Relaxed surfaces of KSc2Te2O (P4/mmm)

Miller indices refer to the conventional cell with roughly a = 4.2 Å, c = 8.3 Å. A slab's termination, or an adsorbate's site, needn't be the most stable one. Unless it was free, the lattice is the bulk crystal's, which may come from another functional.

A (001) slab (4 K, 4 O, 8 Sc and 8 Te atoms), relaxed in r2SCAN:
24
Lattice="6.0999 0 0 0 6.0999 0 0 0 32.1335" pbc="T T F"
K 0 0 8.414
Te 3.05 0 9.869
Te 0 3.05 9.869
O 0 0 11.893
Sc 1.53 1.53 11.924
Sc 4.569 1.53 11.924
Sc 1.53 4.569 11.924
Sc 4.569 4.569 11.924
O 3.05 3.05 11.952
Te 3.05 0 13.985
Te 0 3.05 13.985
K 0 0 16.073
K 3.05 3.05 16.06
Te 3.05 0 18.149
Te 0 3.05 18.149
O 0 0 20.182
Sc 1.519 1.519 20.209
Sc 4.58 1.519 20.209
O 3.05 3.05 20.241
Sc 1.519 4.58 20.209
Sc 4.58 4.58 20.209
Te 3.05 0 22.265
Te 0 3.05 22.265
K 3.05 3.05 23.719

A (101) slab (8 K, 8 O, 16 Sc and 16 Te atoms), relaxed in r2SCAN:
48
Lattice="4.3132 0 0 0 18.6842 0 0 0 30.864" pbc="T T F"
O 0 18.427 7.716
Sc 2.157 18.359 7.78
Te 2.157 15.657 8.678
Te 2.157 6.51 8.762
Sc 0 17.549 9.632
K 0 3.899 9.824
Sc 0 8.173 9.793
K 0 13.025 9.797
Te 2.157 0.864 10.418
Te 2.157 10.092 10.45
Sc 2.157 16.699 11.51
O 0 7.326 11.633
O 0 16.683 11.565
Sc 2.157 7.309 11.671
Te 2.157 13.879 12.54
Te 2.157 4.492 12.629
K 0 10.953 13.414
K 0 1.639 13.459
Sc 0 15.717 13.463
Sc 0 6.342 13.573
Te 2.157 17.539 14.402
Te 2.157 8.177 14.513
O 0 14.72 15.381
Sc 2.157 14.708 15.399
O 0 5.341 15.483
Sc 2.157 5.353 15.465
Te 2.157 11.883 16.351
Te 2.157 2.521 16.462
Sc 0 13.718 17.291
Sc 0 4.343 17.401
K 0 9.107 17.45
K 0 18.422 17.405
Te 2.157 15.569 18.235
Te 2.157 6.181 18.324
O 0 12.734 19.231
Sc 2.157 12.752 19.193
O 0 3.377 19.299
Sc 2.157 3.361 19.354
Te 2.157 0.513 20.446
Te 2.157 9.969 20.414
K 0 16.162 21.04
K 0 7.035 21.067
Sc 0 11.887 21.071
Sc 0 2.511 21.232
Te 2.157 13.55 22.102
Te 2.157 4.404 22.186
O 0 1.634 23.148
Sc 2.157 1.701 23.084

A (313) slab (18 K, 18 O, 36 Sc and 36 Te atoms), relaxed in r2SCAN:
108
Lattice="13.6397 0 0 2.7279 18.4839 0 0 0 26.5669" pbc="T T F"
O 13.254 0.184 7.968
Te 2.987 2.411 8.015
Te 8.037 7.778 7.956
Te 9.526 17.029 7.982
Te 4.274 11.706 8.061
Sc 11.448 0.527 8.469
K 5.608 4.997 8.472
Sc 12.529 9.863 8.454
K 6.962 14.252 8.452
Sc 4.673 0.198 8.666
Sc 5.93 9.455 8.651
O 10.754 10.052 9.075
O 9.55 0.727 9.179
Te 13.714 12.332 9.186
Sc 0.772 0.895 9.288
Te 12.242 3.156 9.269
Sc 8.851 9.906 9.632
Sc 7.629 0.684 9.654
K 1.464 5.193 9.696
Sc 2.251 10.331 9.657
K 2.829 14.625 9.682
Te 3.95 7.96 9.924
Te 5.404 17.195 9.935
O 5.509 1.089 10.236
O 6.833 10.326 10.237
Te 8.096 3.636 10.51
Te 9.426 12.903 10.485
K 10.746 6.025 10.741
K 12.098 15.309 10.684
Te 13.654 8.664 10.77
Sc 3.383 1.548 10.901
Sc 11.536 10.904 10.876
Sc 10.217 1.637 10.957
Sc 4.818 10.803 10.959
Te 14.959 17.876 11.046
O 1.355 1.833 11.333
O 2.732 11.105 11.451
Te 4.157 4.262 11.818
Te 5.492 13.514 11.84
Sc 13.016 2.137 11.979
Sc 14.312 11.426 12.044
Sc 6.159 2.047 12.077
K 6.773 6.761 12.083
Sc 7.509 11.312 12.085
K 8.137 15.974 12.119
Te 9.589 9.147 12.34
Te 10.939 18.394 12.394
O 10.947 2.489 12.684
O 12.292 11.738 12.665
Te 13.64 4.908 12.915
Te 15.014 14.138 12.951
Sc 2.039 2.712 13.244
Sc 10.235 11.953 13.243
Sc 8.861 2.724 13.324
K 2.728 7.339 13.283
Sc 3.417 11.965 13.323
K 4.092 16.581 13.283
Te 4.082 0.539 13.616
Te 5.456 9.769 13.652
O 6.804 2.939 13.902
O 8.149 12.188 13.883
Te 9.506 5.53 14.227
Te 10.885 14.767 14.173
K 13.686 17.187 14.448
Sc 4.783 3.251 14.523
Sc 11.587 3.365 14.482
K 12.323 7.916 14.484
Sc 12.936 12.63 14.49
Sc 6.08 12.54 14.588
Te 13.603 1.163 14.726
Te 14.939 10.415 14.749
O 2.723 3.572 15.116
O 4.1 12.844 15.234
Te 6.865 15.285 15.521
Sc 0.638 3.874 15.608
Sc 8.879 13.04 15.61
Sc 7.559 3.773 15.691
Sc 2.073 13.129 15.666
Te 5.442 6.013 15.797
K 8.35 8.652 15.826
K 9.725 17.852 15.883
Te 9.67 1.774 16.082
Te 10.999 11.041 16.057
O 12.262 4.351 16.33
O 13.586 13.588 16.331
Te 1.506 6.717 16.643
Te 2.78 15.966 16.632
K 2.627 0.052 16.885
Sc 3.204 4.346 16.909
Sc 10.244 4.771 16.934
K 3.992 9.484 16.871
Sc 11.466 13.993 16.913
Te 6.853 11.521 17.298
Sc 4.684 13.782 17.279
Te 5.381 2.346 17.381
O 9.546 13.95 17.388
O 8.341 4.625 17.492
Sc 13.166 5.222 17.916
Sc 14.422 14.479 17.901
K 12.134 0.425 18.115
Sc 6.566 4.814 18.113
K 13.488 9.68 18.095
Sc 7.648 14.15 18.098
Te 1.182 2.971 18.506
Te 11.058 6.899 18.611
Te 2.469 12.266 18.552
O 5.842 14.493 18.599
Te 12.298 16.132 18.585

A (101) slab (4 K, 4 O, 8 Sc and 8 Te atoms), relaxed in r2SCAN with the first 9 atoms held:
24
Lattice="4.3132 0 0 0 9.3421 0 0 0 29.903" pbc="T T F"
Sc 0 4.364 12.558
K 0 9.035 12.558
Te 2.157 6.192 13.51
O 0 3.368 14.471
Sc 2.157 3.368 14.471
Te 2.157 0.543 15.432
Sc 0 2.372 16.384
K 0 7.043 16.384
Te 2.157 4.201 17.336
Te 2.157 4.549 7.784
K 0 1.837 8.778
Sc 0 6.229 8.793
Te 2.157 8.139 9.48
O 0 5.372 10.633
Sc 2.157 5.356 10.662
Te 2.157 2.535 11.62
O 0 1.401 18.285
Sc 2.157 1.376 18.336
Te 2.157 7.867 19.396
K 0 4.952 20.047
Sc 0 0.52 20.21
Te 2.157 2.4 21.195
Sc 2.157 9.025 22.045
O 0 8.952 22.116

A (313) slab (9 K, 9 O, 18 Sc and 18 Te atoms), relaxed in r2SCAN with the first 20 atoms held:
54
Lattice="9.3421 0 0 -1.9914 13.4935 0 0 0 26.2568" pbc="T T F"
O 3.368 11.527 11.139
Te 2.535 0.374 11.449
K -0.308 2.712 11.75
Sc 4.364 2.712 11.75
Sc 3.368 9.459 11.75
Te 6.192 5.05 12.052
O 3.368 7.391 12.362
Te 0.543 9.731 12.672
Sc 3.368 5.323 12.973
Sc 2.372 12.069 12.973
K 7.043 12.069 12.973
Te 6.192 0.914 13.275
O 3.368 3.255 13.585
Te 0.543 5.595 13.895
Sc 3.368 1.186 14.196
Sc 2.372 7.933 14.196
K 7.043 7.933 14.196
Te 4.201 10.271 14.498
O 1.376 12.612 14.808
Te 0.543 1.459 15.118
Te 7.832 3.777 7.641
Te 2.544 12.929 7.712
K 1.608 1.74 8.137
Sc 5.149 7.906 8.158
Sc 6.482 1.441 8.309
O 5.202 6.12 8.777
Te 2.536 8.713 8.898
Sc 5.604 4.248 9.319
Sc 4.206 11.148 9.341
K -0.074 11.094 9.387
Te 6.265 13.207 9.594
O 5.463 2.193 9.891
Te 2.538 4.411 10.174
K -0.168 6.723 10.425
Te 6.18 9.183 10.483
Sc 5.315 0.132 10.603
Sc 4.245 6.76 10.576
Sc 2.46 3.83 15.329
Sc 1.415 10.59 15.341
K 6.965 3.93 15.512
Te 4.172 6.202 15.787
O 1.292 8.422 16.04
Te -1.505 10.844 16.293
Sc 1.19 6.268 16.631
K 4.853 13.069 16.588
Te 4.259 2.026 16.943
Sc 0.361 13.071 16.88
O 1.449 4.352 17.088
Sc 0.277 9.13 17.594
Sc 1.524 2.421 17.748
K 5.15 8.887 17.818
O 1.453 0.582 18.215
Te 2.199 11.153 18.209
Te 8.285 6.795 18.286

A (214) slab (8 K, 8 O, 16 Sc and 16 Te atoms), relaxed in r2SCAN with the first 15 atoms held:
48
Lattice="9.6447 0 0 3.8579 11.3227 0 0 0 26.8472" pbc="T T F"
Te 6.751 1.359 12.015
Te 8.68 7.035 12.002
Sc 9.645 9.858 12.008
K 5.787 4.854 12.714
O 7.716 10.516 12.714
Sc 12.538 10.516 12.714
Te 2.893 2.674 13.427
Te 4.822 8.35 13.413
Sc 5.787 11.173 13.42
Sc 4.822 0.507 14.126
O 9.645 0.507 14.126
K 11.574 6.169 14.126
Sc 7.716 1.165 14.832
Te 8.68 3.988 14.839
Te 10.609 9.664 14.825
Te 3.078 8.523 7.752
K 7.732 0.406 8.564
Te 6.544 4.412 8.616
O 9.515 6.655 8.782
Sc 4.673 6.484 8.866
Te 8.628 9.939 9.168
Sc 7.743 6.944 9.272
Sc 10.712 7.793 9.694
O 5.778 7.75 9.945
K 3.932 2.107 9.998
Te 0.986 0.086 10.604
Sc 3.849 8.636 10.65
Te 2.857 5.688 10.788
K 9.539 3.639 11.123
Sc 6.763 9.194 11.292
O 11.554 9.218 11.27
K 7.816 7.572 15.419
Sc 0.968 1.812 15.54
O 5.768 1.771 15.535
Sc 3.846 2.47 16.24
Te 4.942 5.404 16.261
Te 6.746 10.968 16.282
K 3.797 8.96 16.841
Sc 6.749 3.053 16.91
O 1.91 3.261 16.906
Sc 9.603 3.992 17.538
Te 8.744 1.045 17.701
Sc 2.871 4.619 18.049
Te 10.623 6.657 18.123
K 9.628 10.534 18.232
O 7.784 4.356 18.262
Sc 6.161 5.058 18.889
Te 4.691 2.626 19.166

A (212) slab (12 K, 12 O, 24 Sc and 24 Te atoms), relaxed in r2SCAN:
72
Lattice="9.6447 0 0 3.8579 18.2815 0 0 0 26.0523" pbc="T T F"
Te 4.513 8.2 7.768
Sc 7.381 0.608 7.999
Te 6.773 17.027 8.215
Te 8.933 2.948 8.507
Te 10.722 12.194 8.555
K 3.98 14.457 8.678
O 5.745 1.019 8.83
K 2.208 5.482 8.762
Sc 1.039 0.637 8.935
Sc 2.672 9.887 8.926
O 7.545 9.778 9.008
K 7.523 6.975 9.321
Sc 5.758 10.096 9.533
Sc 3.959 0.993 9.677
Sc 8.744 10.698 10.161
Te 6.638 12.893 10.265
K 9.442 15.092 10.252
Te 12.425 17.599 10.301
Te 4.824 3.934 10.437
O 3.786 10.666 10.383
O 2.008 1.496 10.455
Sc 6.791 1.802 10.527
Te 10.583 8.407 10.504
Sc 9.702 2.049 11.349
Sc 11.494 11.231 11.363
Te 1.053 4.674 12.113
Sc 4.748 11.512 12.148
O 9.548 11.581 12.058
Te 12.513 13.891 12.135
K 5.797 16.172 12.065
Te 4.951 0.17 12.247
Sc 2.991 2.419 12.216
O 7.791 2.508 12.237
K 3.912 7.012 12.246
Te 6.645 9.235 12.172
Sc 7.651 11.895 12.923
Sc 5.851 2.945 13.13
K 9.591 7.828 13.806
O 5.712 12.332 13.815
Sc 10.512 12.42 13.836
Te 8.552 14.67 13.805
Te 0.99 0.949 13.918
Sc 8.754 3.327 13.905
Te 6.858 5.605 13.88
Te 2.805 10.166 13.939
O 3.955 3.259 13.994
K 11.563 16.95 13.987
Sc 2.009 3.608 14.689
Sc 3.801 12.791 14.704
Te 2.92 6.432 15.548
Sc 6.712 13.037 15.526
Te 8.679 10.905 15.615
O 11.495 13.344 15.598
O 9.717 4.173 15.669
Te 6.864 1.946 15.788
Te 4.935 15.522 15.751
K 7.918 18.029 15.801
Sc 4.758 4.142 15.891
Sc 9.544 13.847 16.376
Sc 7.745 4.743 16.519
K 5.979 7.864 16.731
O 5.958 5.062 17.045
Sc 1.186 4.952 17.127
Sc 12.464 14.203 17.117
O 7.757 13.821 17.223
K 11.295 9.358 17.29
K 9.523 0.383 17.375
Te 2.781 2.645 17.497
Te 4.57 11.892 17.545
Te 10.588 16.094 17.837
Sc 6.121 14.231 18.053
Te 8.989 6.64 18.285

A (214) slab (16 K, 16 O, 32 Sc and 32 Te atoms), relaxed in r2SCAN with the first 30 atoms held:
96
Lattice="11.9619 0 0 5.7408 18.2587 0 0 0 26.8539" pbc="T T F"
Sc 3.111 5.136 12.015
Te 6.094 5.133 12.022
Te 12.089 5.138 12.008
Te 8.978 14.267 12.008
Sc 11.962 14.265 12.015
Te 14.946 14.263 12.022
Sc 4.666 2.609 12.721
O 3.111 7.173 12.721
K 9.092 7.173 12.721
Sc 13.517 11.738 12.721
K 5.981 16.303 12.721
O 11.962 16.303 12.721
Te 3.238 0.084 13.42
Sc 6.221 0.082 13.427
Te 9.205 0.08 13.434
Sc 3.111 9.211 13.427
Te 6.094 9.209 13.434
Te 12.089 9.214 13.42
O 6.221 2.12 14.133
K 12.202 2.12 14.133
Sc 4.666 6.684 14.133
K 9.092 11.249 14.133
O 15.072 11.249 14.133
Sc 13.517 15.814 14.133
Te 3.238 4.16 14.832
Sc 6.221 4.158 14.839
Te 9.205 4.155 14.845
Te 6.094 13.285 14.845
Te 12.089 13.289 14.832
Sc 15.072 13.287 14.839
Te 2.722 1.836 7.682
Te 11.716 10.899 7.746
Sc 11.917 2.468 7.955
K 5.586 3.949 8.608
O 12.042 4.233 8.589
Te 8.975 6.253 8.606
K 14.378 13.013 8.595
Te 5.792 15.354 8.663
Sc 10.289 8.733 8.848
O 8.919 13.322 8.772
Sc 7.162 17.754 8.814
Te 2.914 6.173 9.149
Te 11.707 15.243 9.168
Sc 11.764 6.058 9.303
Sc 8.61 15.074 9.296
Sc 10.378 12.56 9.698
Sc 1.647 3.643 9.927
O 11.856 8.099 9.946
O 8.726 17.238 9.939
K 5.925 8.068 10.016
K 14.661 17.143 10.015
Sc 3.126 1.068 10.618
Te 6.098 1.057 10.568
Te 11.935 1.184 10.569
Sc 12.057 10.207 10.65
Te 15.01 10.181 10.608
Te 8.945 10.188 10.776
K 6.019 12.319 11.244
O 3.16 3.104 11.318
Sc 13.541 7.661 11.302
O 11.978 12.242 11.27
Sc 10.399 16.78 11.3
K 8.958 3.147 11.436
K 12.335 6.146 15.418
O 6.171 6.189 15.536
Sc 7.752 1.632 15.552
Sc 4.674 10.772 15.553
K 9.053 15.233 15.61
O 15.057 15.31 15.584
Te 6.127 17.363 16.078
Sc 6.206 8.225 16.236
Sc 14.977 17.344 16.204
Te 12.025 17.371 16.245
Te 9.358 8.109 16.285
Te 3.234 8.236 16.286
K 3.407 1.225 16.838
K 12.373 10.409 16.839
O 9.438 1.194 16.907
Sc 7.685 5.65 16.927
O 6.346 10.314 16.915
Sc 16.656 14.992 17.155
Sc 9.53 3.235 17.551
Sc 6.462 12.477 17.558
Te 6.418 3.12 17.705
Te 15.327 12.309 17.686
Sc 11.005 0.56 18.006
Sc 7.91 9.798 18.04
O 6.154 14.23 18.082
Te 12.318 3.04 18.248
K 3.745 5.344 18.246
Te 9.28 12.197 18.191
O 9.251 5.06 18.265
K 12.656 14.538 18.259
Sc 9.377 6.825 18.899
Te 15.318 16.653 19.108
Te 6.609 7.457 19.172

A (212) slab (6 K, 6 O, 12 Sc and 12 Te atoms), relaxed in r2SCAN with the first 12 atoms held:
36
Lattice="9.3421 0 0 -1.9914 9.4369 0 0 0 25.1822" pbc="T T F"
Te 8.184 0.741 11.277
O 5.359 3.102 11.282
Te 2.535 5.463 11.286
K -0.308 7.821 11.282
Sc 4.364 7.821 11.282
Sc 5.359 1.131 12.156
Te 2.535 1.521 13.035
K -0.308 3.878 13.03
Sc 4.364 3.878 13.03
Te 6.192 6.235 13.026
O 3.368 8.596 13.03
Sc 3.368 6.625 13.905
Te -1.693 8.271 6.905
Te 4.442 4.08 7.747
K 1.573 6.446 7.872
Sc 6.387 6.115 8.053
O 7.427 1.47 8.155
K 0.857 2.067 8.289
Sc 5.519 9.088 8.651
Sc 6.295 2.435 9.347
O 5.41 7.055 9.522
Te 2.587 9.397 9.469
Te 8.204 4.712 9.623
Sc 5.283 5.046 10.509
Sc 2.461 9.415 14.737
K 8.842 0.068 14.835
Te 6.164 2.363 14.822
O 3.266 4.628 14.814
Te 0.449 7.152 14.933
Sc 3.153 2.61 15.604
Sc 2.203 5.399 16.329
O 3.513 0.851 16.446
K 7.097 5.234 16.508
Te 4.106 7.604 16.72
Te 0.774 3.174 17.105
Sc 1.467 8.59 17.262

A (213) slab (14 K, 14 O, 28 Sc and 28 Te atoms), relaxed in r2SCAN:
84
Lattice="12.7158 0 0 1.0112 15.3325 0 0 0 26.6305" pbc="T T F"
Sc 10.379 6.059 7.957
Te 0.486 6.283 8.04
K 10.934 13.254 7.978
Te 7.529 13.954 8.098
Te 6.375 8.66 8.343
Te 12.028 0.863 8.424
O 9.885 7.718 8.691
Sc 12.561 3.553 8.842
Sc 6.741 11.351 8.936
O 3.877 15.166 8.942
K 2.736 9.044 9.324
Sc 1.968 1.368 9.499
K 8.266 1.443 9.462
Sc 8.9 9.231 9.498
Te 4.825 2.528 9.671
Te 11.885 10.375 9.714
Sc 5.449 14.864 9.941
O 1.315 3.428 10.181
Sc 11.359 7.513 10.216
O 8.296 11.149 10.213
Te 10.445 4.589 10.441
Te 4.781 12.097 10.731
Sc 0.705 5.419 10.948
K 6.812 5.396 10.864
K 1.337 13.119 10.918
Sc 7.682 13.098 11.067
Te 3.5 6.29 11.32
Te 10.468 14.015 11.392
Sc 2.867 3.408 11.719
O 6.861 14.946 11.682
O 12.772 7.328 11.755
Sc 9.852 11.109 11.78
Te 2.283 0.524 12.221
Te 9.206 8.214 12.182
Sc 5.099 1.457 12.442
K 11.438 1.504 12.429
K 5.658 9.131 12.492
Sc 12.037 9.218 12.536
Te 7.868 2.431 12.852
Te 2.137 10.074 12.944
O 4.35 3.312 13.267
Sc 1.463 7.184 13.315
Sc 8.327 14.85 13.315
O 11.292 11.056 13.363
Te 0.789 4.293 13.687
Te 7.773 11.936 13.778
Sc 3.605 5.149 14.094
K 9.984 5.237 14.138
K 4.204 12.863 14.201
Sc 10.543 12.911 14.189
Te 6.436 6.154 14.448
Te 13.359 13.843 14.409
Sc 5.79 3.259 14.851
O 2.87 7.039 14.876
Sc 12.774 10.959 14.912
O 9.792 14.754 14.949
Te 5.174 0.353 15.238
Te 12.141 8.077 15.311
Sc 7.96 1.27 15.563
K 1.589 1.249 15.712
Sc 2.221 8.948 15.682
K 8.83 8.971 15.767
Te 10.861 2.27 15.899
Te 5.196 9.779 16.189
O 7.346 3.219 16.417
Sc 4.283 6.854 16.415
O 1.611 10.939 16.449
Sc 11.204 14.836 16.689
Te 3.757 3.992 16.916
Te 10.817 11.839 16.96
Sc 6.741 5.136 17.132
Sc 0.958 12.999 17.132
K 7.376 12.924 17.169
K 12.906 5.323 17.306
Sc 8.901 3.017 17.695
O 12.776 14.534 17.689
Sc 3.081 10.815 17.789
O 5.757 6.65 17.939
Te 3.614 13.504 18.206
Te 9.267 5.708 18.288
Te 8.113 0.414 18.532
Te 2.44 8.085 18.591
K 4.708 1.114 18.652
Sc 5.263 8.308 18.673

A (110) slab (5 K, 5 O, 10 Sc and 10 Te atoms), relaxed in r2SCAN:
30
Lattice="6.0999 0 0 0 8.2868 0 0 0 30.8096" pbc="T T F"
Sc 4.536 0 8.2
Te 6.053 2.102 9.203
Te 6.053 6.184 9.203
O 3.107 0 9.442
K 3.008 4.143 9.407
Sc 1.505 0 10.635
Sc 4.604 0 10.992
O 0.094 0 12.334
K 6.071 4.143 12.295
Te 3.029 2.059 12.359
Te 3.029 6.228 12.359
Sc 1.558 0 13.848
Sc 4.605 0 13.91
O 3.043 0 15.405
Te 0.027 2.055 15.405
K 3.052 4.143 15.405
Te 0.027 6.232 15.405
Sc 4.605 0 16.9
Sc 1.558 0 16.962
O 0.094 0 18.475
Te 3.029 2.059 18.45
K 6.071 4.143 18.515
Te 3.029 6.228 18.45
Sc 4.604 0 19.817
Sc 1.505 0 20.174
O 3.107 0 21.368
K 3.008 4.143 21.403
Te 6.053 2.102 21.607
Te 6.053 6.184 21.607
Sc 4.536 0 22.61
